Relaxed structures: P63/mmc NbSe2(0001) on Fm-3m HfO2(111)

1 cell of NbSe2(0001) on 1 of HfO2(111), with [2-1-10] along [10-1]; the film is strained by +2.8% and +2.8% in the plane and −1.7% along its normal. The learned potential PET-MAD placed the film on the substrate, for up to three pairs of terminations. DFT then relaxed up to 6 Å on each side of the interface, with the rest of the substrate held and the rest of the film rigid, and the same atoms of each slab alone.

The interface (7 Hf, 2 Nb, 14 O and 4 Se atoms), relaxed in r2SCAN+rVV10:
27
Lattice="3.5624 0 0 -1.7812 3.0851 0 0 0 44.8" pbc="T T F"
O 0.002 2.056 7.038
Hf 1.778 3.079 7.837
O 1.782 1.027 8.569
O 1.781 3.083 9.971
Hf 1.775 1.026 10.713
O 0 2.055 11.441
O 1.781 1.028 12.908
Hf 0 2.057 13.635
O 0 0 14.362
O 0 2.057 15.817
Hf 0 0 16.544
O 1.781 1.028 17.271
O 0 0 18.725
Hf 1.781 1.028 19.453
O 0 2.057 20.18
O 1.781 1.028 21.649
Hf 0 2.057 22.379
O 0 0 23.118
O 0 2.057 24.522
Hf 0 0 25.254
O 1.781 1.028 26.022
Se -1.779 3.083 28.541
Nb 0.007 2.051 30.172
Se -1.779 3.082 31.796
Se 1.747 1.043 34.814
Nb -0.033 2.07 36.422
Se 1.744 1.038 38.053

The strained slab of P63/mmc NbSe2(0001) alone (2 Nb and 4 Se atoms), relaxed in r2SCAN+rVV10:
6
Lattice="3.5624 0 0 -1.7812 3.0851 0 0 0 22.4" pbc="T T F"
Se 1.773 3.062 6.437
Nb -0.002 2.029 8.08
Se 1.775 3.06 9.702
Se 1.759 1.025 12.653
Nb -0.02 2.051 14.261
Se 1.756 1.02 15.892
